Relaxed structures: LiNbSO

One point defect at a time was put into LiNbSO: Li vacancy; S vacancy. The perfect cell has 32 atoms. Its lattice was held, and the atoms relaxed.

A neutral Li vacancy in LiNbSO (Pmm2), 32-atom cell, relaxed in PBE (VASP):
{"group": "Fmm2", "cell": {"a": 12.873, "b": 14.853, "c": 10.306}, "sites": [["Li", "4a", 0, 0, 0.7997], ["Li", "8b", 0.25, 0.25, 0.2979], ["Li", "8c", 0, 0.2487, 0.3025], ["Li", "8d", 0.2489, 0, 0.3013], ["Nb", "16e", 0.1223, 0.1253, 0.6184], ["Nb", "16e", 0.1247, 0.1237, 0.1196], ["O", "8d", 0.1242, 0, 0.689], ["O", "8d", 0.1303, 0, 0.1832], ["O", "16e", 0.1239, 0.2498, 0.1896], ["S", "8c", 0, 0.1206, 0.4441], ["S", "8c", 0, 0.1247, 0.9467], ["S", "16e", 0.2497, 0.126, 0.4474]]}

A neutral S vacancy in LiNbSO (Pmm2), 32-atom cell, relaxed in PBE (VASP):
{"group": "Fmm2", "cell": {"a": 12.873, "b": 14.853, "c": 10.306}, "sites": [["Li", "8c", 0, 0.1081, 0.4625], ["Li", "8c", 0, 0.1276, 0.9282], ["Li", "16e", 0.2462, 0.1239, 0.4208], ["Nb", "8d", 0.0921, 0, 0.2748], ["Nb", "8d", 0.0944, 0, 0.744], ["Nb", "16e", 0.1227, 0.2463, 0.7416], ["O", "16e", 0.1178, 0.135, 0.3083], ["O", "16e", 0.1241, 0.1253, 0.8187], ["S", "4a", 0, 0, 0.061], ["S", "8b", 0.25, 0.25, 0.0697], ["S", "8c", 0, 0.2467, 0.5679], ["S", "8d", 0.1562, 0, 0.5229]]}
